Relaxed structures: Pnma Ir2Si(010) on Pca21 ZrO2(110)

1 cell of Ir2Si(010) on 1 of ZrO2(110), with [100] along [001]; the film is strained by −3.4% and −4.4% in the plane and +4.0% along its normal. The learned potential PET-MAD placed the film on the substrate, for up to three pairs of terminations. DFT then relaxed up to 6 Å on each side of the interface, with the rest of the substrate held and the rest of the film rigid, and the same atoms of each slab alone.

The interface (24 Ir, 40 O, 12 Si and 20 Zr atoms), relaxed in r2SCAN+rVV10:
96
Lattice="5.0854 0 0 0 7.3101 0 0 0 43.2" pbc="T T F"
O 3.441 0.464 6.906
O 1.215 3.359 6.874
O 3.852 3.262 7.081
Zr 0.037 4.946 7.322
Zr 5.019 1.582 7.355
O 0.856 6.869 7.416
O 3.312 5.369 8.236
Zr 2.553 3.383 8.659
Zr 2.57 7.21 8.671
O 1.28 1.692 8.983
O 3.845 1.618 9.104
O 0.772 4.556 9.096
O 3.262 3.972 10.525
O 1.264 6.861 10.476
O 3.811 6.755 10.64
Zr 0.03 1.262 10.791
Zr 5.068 5.088 10.935
O 0.712 3.098 11.39
O 3.252 1.59 11.842
Zr 2.551 6.93 12.354
Zr 2.551 3.395 12.479
O 1.272 5.247 12.605
O 0.709 0.697 12.7
O 3.814 5.114 12.733
O 3.252 0.184 14.183
O 1.272 3.077 14.151
O 3.814 2.944 14.279
Zr 0.008 4.796 14.405
Zr 0.008 1.261 14.53
O 0.709 6.601 15.042
O 3.252 5.098 15.494
Zr 2.551 3.129 16.006
Zr 2.551 6.904 16.131
O 1.272 1.446 16.258
O 3.814 1.312 16.385
O 0.709 4.205 16.353
O 3.252 3.693 17.835
O 1.272 6.585 17.803
O 3.814 6.452 17.931
Zr 0.008 0.994 18.057
Zr 0.008 4.769 18.182
O 0.709 2.799 18.694
O 3.244 1.29 19.132
Zr 2.551 6.642 19.658
Zr 2.545 3.099 19.772
O 1.264 4.964 19.912
O 0.713 0.394 20.03
O 3.809 4.821 20.028
O 1.273 2.791 21.424
O 3.821 2.621 21.532
O 3.267 7.198 21.502
Zr 5.05 4.479 21.693
Zr 0.009 0.963 21.861
O 0.637 6.249 22.434
O 3.175 4.776 22.743
Zr 2.553 2.829 23.26
Zr 2.46 6.598 23.389
O 1.316 1.123 23.477
O 0.592 3.696 23.604
O 3.813 1.082 23.721
Si 0.443 3.671 25.278
Si 3.869 1.16 25.466
Ir 1.139 1.41 25.859
Ir 3.142 3.501 25.955
Ir 0.182 5.839 25.984
Ir 2.752 6.416 26.032
Si 4.075 5.029 27.896
Si 1.491 7.285 27.935
Ir 4.939 2.818 27.995
Ir 4.246 0.181 28.119
Ir 2.372 2.174 28.083
Ir 1.714 4.877 28.057
Si 0.978 3.596 30.043
Ir 0.8 1.22 30.13
Si 3.519 1.371 30.098
Ir 3.349 3.747 30.077
Ir 0.078 5.797 30.076
Ir 2.621 6.473 30.074
Ir 4.222 0.122 32.148
Ir 1.68 4.848 32.148
Si 4.061 5.03 32.146
Si 1.517 7.248 32.145
Ir 2.385 2.154 32.166
Ir 4.929 2.814 32.166
Ir 0.799 1.171 34.171
Ir 3.345 3.796 34.168
Ir 0.081 5.823 34.208
Ir 2.624 6.454 34.207
Si 3.509 1.358 34.267
Si 0.971 3.607 34.267
Ir 4.22 0.068 36.246
Ir 2.432 2.157 36.245
Ir 4.975 2.81 36.245
Ir 1.671 4.901 36.249
Si 1.517 0.027 36.343
Si 4.054 4.939 36.341

The strained slab of Pnma Ir2Si(010) alone (24 Ir and 12 Si atoms), relaxed in r2SCAN+rVV10:
36
Lattice="5.0854 0 0 0 7.3101 0 0 0 24" pbc="T T F"
Si 3.423 1.147 6.715
Si 0.879 3.606 6.715
Ir 5.004 5.709 6.842
Ir 2.462 6.354 6.843
Ir 0.702 1.177 6.883
Ir 3.243 3.576 6.883
Si 3.99 4.912 8.841
Si 1.446 7.152 8.842
Ir 4.173 0.015 8.924
Ir 2.343 2.046 8.92
Ir 4.885 2.707 8.919
Ir 1.632 4.737 8.923
Ir 0.035 5.68 10.945
Ir 2.577 6.382 10.945
Ir 0.737 1.097 10.975
Si 3.465 1.272 10.958
Si 0.922 3.481 10.957
Ir 3.28 3.655 10.975
Ir 4.167 0.014 13.023
Ir 2.33 2.046 13.04
Ir 4.875 2.707 13.041
Ir 1.625 4.74 13.023
Si 4.007 4.922 13.021
Si 1.462 7.14 13.02
Ir 0.744 1.063 15.046
Ir 3.29 3.688 15.042
Si 3.454 1.25 15.142
Si 0.916 3.499 15.141
Ir 0.027 5.715 15.083
Ir 2.569 6.346 15.081
Ir 2.377 2.049 17.119
Ir 4.921 2.702 17.119
Ir 1.617 4.793 17.123
Ir 4.165 7.27 17.121
Si 4 4.831 17.215
Si 1.463 7.229 17.218

The interface (24 Ir, 40 O, 12 Si and 20 Zr atoms), relaxed in r2SCAN+rVV10:
96
Lattice="5.0854 0 0 0 7.3101 0 0 0 43.2" pbc="T T F"
O 2.822 5.507 6.58
Zr 2.353 3.627 7.347
O 3.853 1.583 7.45
O 1.371 1.667 7.468
Zr 2.623 7.285 7.511
O 0.573 4.38 7.611
O 1.244 6.842 8.967
Zr 0.017 1.344 9.085
O 3.165 4.057 9.05
O 3.82 6.774 9.143
Zr 0.008 5.056 9.406
O 0.665 3.089 9.929
O 3.212 1.618 10.294
Zr 2.52 6.98 10.882
Zr 2.534 3.383 11.011
O 1.275 5.254 11.119
O 0.701 0.701 11.189
O 3.812 5.104 11.235
O 3.252 0.184 12.684
O 1.272 3.077 12.651
O 3.814 2.944 12.779
Zr 0.008 4.796 12.905
Zr 0.008 1.261 13.03
O 0.709 6.601 13.542
O 3.252 5.098 13.994
Zr 2.551 3.129 14.507
Zr 2.551 6.904 14.632
O 1.272 1.446 14.758
O 3.814 1.312 14.886
O 0.709 4.205 14.853
O 3.252 3.693 16.336
O 1.272 6.585 16.303
O 3.814 6.452 16.431
Zr 0.008 0.994 16.557
Zr 0.008 4.769 16.682
O 0.709 2.799 17.195
O 3.252 1.297 17.646
Zr 2.551 6.637 18.159
Zr 2.551 3.102 18.284
O 1.272 4.954 18.41
O 0.709 0.403 18.505
O 3.814 4.821 18.538
O 1.28 2.756 19.929
O 3.285 7.13 20.017
O 3.805 2.698 20.134
Zr 0.049 4.508 20.165
Zr 5.069 0.925 20.338
O 0.794 6.323 20.742
O 3.579 4.826 21.664
Zr 2.517 2.791 21.842
O 1.246 1.161 22.037
O 0.944 4.068 21.989
Zr 2.477 6.62 22.066
O 3.767 1.026 22.243
O 0.998 6.283 23.452
Zr 4.841 4.609 23.55
O 3.043 3.396 23.794
Zr 5.025 0.687 23.943
O 3.583 6.316 23.933
O 0.481 2.734 24.108
Si 2.882 3.261 25.5
Ir 0.557 3.447 26.074
Ir 3.345 5.717 26.127
Ir 1.437 0.713 26.334
Ir 3.92 1.31 26.333
Si 0.671 5.839 26.329
Ir 1.744 4.925 28.25
Si 0.084 2.09 28.26
Ir 4.27 4.269 28.327
Si 2.623 7.163 28.266
Ir 4.947 6.974 28.376
Ir 2.409 2.28 28.475
Ir 1.473 0.594 30.391
Ir 4.029 1.294 30.417
Ir 0.765 3.356 30.433
Si 3.151 3.502 30.427
Si 0.584 5.703 30.367
Ir 3.301 5.869 30.375
Si 0.047 2.061 32.462
Ir 2.427 2.244 32.465
Ir 4.264 4.277 32.483
Ir 1.72 4.937 32.483
Ir 4.969 6.97 32.465
Si 2.588 7.152 32.463
Ir 1.482 0.635 34.525
Ir 4.026 1.266 34.524
Ir 0.765 3.293 34.488
Ir 3.304 5.919 34.485
Si 3.14 3.48 34.584
Si 0.593 5.73 34.584
Ir 2.429 2.19 36.564
Ir 4.217 4.28 36.562
Ir 1.674 4.933 36.562
Ir 4.978 7.024 36.566
Si 0.046 2.15 36.66
Si 2.595 7.061 36.658

The slab of Pca21 ZrO2(110) alone (40 O and 20 Zr atoms), relaxed in r2SCAN+rVV10:
60
Lattice="5.0854 0 0 0 7.3101 0 0 0 32" pbc="T T F"
O 2.822 5.507 6.988
Zr 2.353 3.627 7.755
O 3.853 1.583 7.858
O 1.371 1.667 7.877
Zr 2.623 7.285 7.92
O 0.573 4.38 8.019
O 1.244 6.842 9.376
Zr 0.017 1.344 9.494
O 3.165 4.057 9.459
O 3.82 6.774 9.552
Zr 0.008 5.056 9.814
O 0.665 3.089 10.338
O 3.212 1.618 10.703
Zr 2.52 6.98 11.291
Zr 2.534 3.383 11.42
O 1.275 5.254 11.528
O 0.701 0.701 11.598
O 3.812 5.104 11.643
O 3.252 0.184 13.092
O 1.272 3.077 13.06
O 3.814 2.944 13.188
Zr 0.008 4.796 13.314
Zr 0.008 1.261 13.439
O 0.709 6.601 13.951
O 3.252 5.098 14.403
Zr 2.551 3.129 14.915
Zr 2.551 6.904 15.04
O 1.272 1.446 15.167
O 3.814 1.312 15.294
O 0.709 4.205 15.262
O 3.252 3.693 16.744
O 1.272 6.585 16.712
O 3.814 6.452 16.84
Zr 0.008 0.994 16.966
Zr 0.008 4.769 17.091
O 0.709 2.799 17.603
O 3.252 1.297 18.055
Zr 2.551 6.637 18.567
Zr 2.551 3.102 18.692
O 1.272 4.954 18.819
O 0.709 0.403 18.914
O 3.814 4.821 18.947
O 1.27 2.787 20.359
O 3.241 7.199 20.406
O 3.821 2.641 20.477
Zr 5.076 4.512 20.589
Zr 5.067 0.922 20.718
O 0.661 6.281 21.311
O 3.204 4.806 21.653
Zr 2.553 2.839 22.197
O 1.279 1.12 22.466
O 0.629 3.838 22.545
Zr 2.56 6.545 22.506
O 3.793 1.051 22.633
O 3.129 3.54 23.968
Zr 0.074 0.609 24.094
O 3.908 6.231 24.127
O 1.303 6.3 24.135
Zr 4.921 4.278 24.259
O 0.278 2.399 25.011
